Relaxed surfaces of La4Sb3S (P2/c)

Miller indices refer to the conventional cell with roughly a = 7.8 Å, b = 9.1 Å, c = 7.8 Å, beta = 109.5°. A slab's termination, or an adsorbate's site, needn't be the most stable one. Unless it was free, the lattice is the bulk crystal's, which may come from another functional.

A (10-1) slab with H added as an adsorbate (HLa16S4Sb12), relaxed in r2SCAN with the first 16 atoms held:
33
Lattice="9.0602 0 0 0 9.0683 0 0 0 25.3934" pbc="T T F"
Sb 7.938 3.41 6.541
Sb 3.381 7.918 6.471
Sb 7.939 7.919 6.528
La 1.171 1.18 6.723
La 5.628 1.168 6.75
La 5.618 5.619 6.725
S 3.374 3.419 6.823
La 1.163 5.622 6.935
La 3.353 3.443 9.795
La 3.348 7.891 9.83
La 7.966 7.89 9.807
Sb 1.125 1.145 9.856
Sb 5.662 1.143 9.861
La 7.966 3.45 9.933
S 1.125 5.649 9.851
Sb 5.658 5.661 9.856
Sb 3.402 3.405 13.034
S 7.908 3.417 13.032
La 1.08 5.609 12.961
Sb 3.377 7.928 13.039
Sb 7.933 7.925 13.044
La 1.076 1.192 13.06
La 5.699 1.17 13.06
La 5.695 5.631 13.088
La 7.818 3.453 15.947
S 5.676 5.663 16.07
La 3.51 3.467 16.157
La 3.377 7.886 16.155
La 7.922 7.872 16.177
Sb 1.113 5.587 16.341
Sb 5.67 1.114 16.426
Sb 1.12 1.278 16.355
H 1.118 8.415 16.833

A (10-1) slab with H added as an adsorbate (HLa16S4Sb12), relaxed in r2SCAN with the first 16 atoms held:
33
Lattice="9.0602 0 0 0 9.0683 0 0 0 25.3934" pbc="T T F"
Sb 7.938 3.41 6.541
Sb 3.381 7.918 6.471
Sb 7.939 7.919 6.528
La 1.171 1.18 6.723
La 5.628 1.168 6.75
La 5.618 5.619 6.725
S 3.374 3.419 6.823
La 1.163 5.622 6.935
La 3.353 3.443 9.795
La 3.348 7.891 9.83
La 7.966 7.89 9.807
Sb 1.125 1.145 9.856
Sb 5.662 1.143 9.861
La 7.966 3.45 9.933
S 1.125 5.649 9.851
Sb 5.658 5.661 9.856
La 1.082 5.621 12.943
S 7.919 3.388 13.019
Sb 7.923 7.95 13.009
La 1.113 1.17 13.12
La 5.66 1.164 13.086
Sb 3.392 3.426 13.09
La 5.703 5.628 13.083
Sb 3.385 7.9 13.085
S 5.854 5.627 15.939
La 7.867 3.381 15.954
Sb 0.93 5.65 16.158
La 7.855 7.928 16.157
La 3.435 3.655 16.342
La 3.414 7.699 16.314
Sb 1.14 1.14 16.378
Sb 5.578 1.141 16.408
H 3.476 5.689 17.462

A (10-1) slab with H added as an adsorbate (HLa16S4Sb12), relaxed in r2SCAN with the first 16 atoms held:
33
Lattice="9.0602 0 0 0 9.0683 0 0 0 25.3934" pbc="T T F"
Sb 7.938 3.41 6.541
Sb 3.381 7.918 6.471
Sb 7.939 7.919 6.528
La 1.171 1.18 6.723
La 5.628 1.168 6.75
La 5.618 5.619 6.725
S 3.374 3.419 6.823
La 1.163 5.622 6.935
La 3.353 3.443 9.795
La 3.348 7.891 9.83
La 7.966 7.89 9.807
Sb 1.125 1.145 9.856
Sb 5.662 1.143 9.861
La 7.966 3.45 9.933
S 1.125 5.649 9.851
Sb 5.658 5.661 9.856
S 7.921 3.276 12.937
Sb 7.913 8.059 12.943
La 1.12 1.189 13.09
La 5.647 1.191 13.06
Sb 3.382 3.494 13.055
La 0.937 5.622 13.147
Sb 3.38 7.867 13.051
La 5.815 5.627 13.193
H 7.965 5.608 14.566
La 7.889 3.553 15.88
La 7.87 7.773 16.071
La 3.426 3.439 16.221
S 5.531 5.672 16.161
La 3.416 7.91 16.188
Sb 1.072 1.153 16.33
Sb 5.706 1.152 16.375
Sb 1.183 5.66 16.574

A (10-1) slab with NH2 added as an adsorbate (H2La16NS4Sb12), relaxed in r2SCAN with the first 16 atoms held:
35
Lattice="9.0602 0 0 0 9.0683 0 0 0 25.3934" pbc="T T F"
Sb 7.938 3.41 6.541
Sb 3.381 7.918 6.471
Sb 7.939 7.919 6.528
La 1.171 1.18 6.723
La 5.628 1.168 6.75
La 5.618 5.619 6.725
S 3.374 3.419 6.823
La 1.163 5.622 6.935
La 3.353 3.443 9.795
La 3.348 7.891 9.83
La 7.966 7.89 9.807
Sb 1.125 1.145 9.856
Sb 5.662 1.143 9.861
La 7.966 3.45 9.933
S 1.125 5.649 9.851
Sb 5.658 5.661 9.856
La 1.086 5.622 12.934
S 7.917 3.386 13.013
Sb 7.921 7.951 13.004
La 1.118 1.169 13.122
La 5.65 1.162 13.088
Sb 3.39 3.426 13.098
La 5.694 5.628 13.075
Sb 3.383 7.899 13.096
La 7.864 3.368 15.937
S 5.881 5.625 15.929
Sb 0.907 5.647 16.137
La 7.854 7.937 16.144
Sb 1.14 1.139 16.398
Sb 5.577 1.141 16.428
La 3.435 3.659 16.401
La 3.414 7.696 16.376
N 3.603 5.691 17.949
H 4.493 5.691 18.446
H 2.869 5.693 18.656
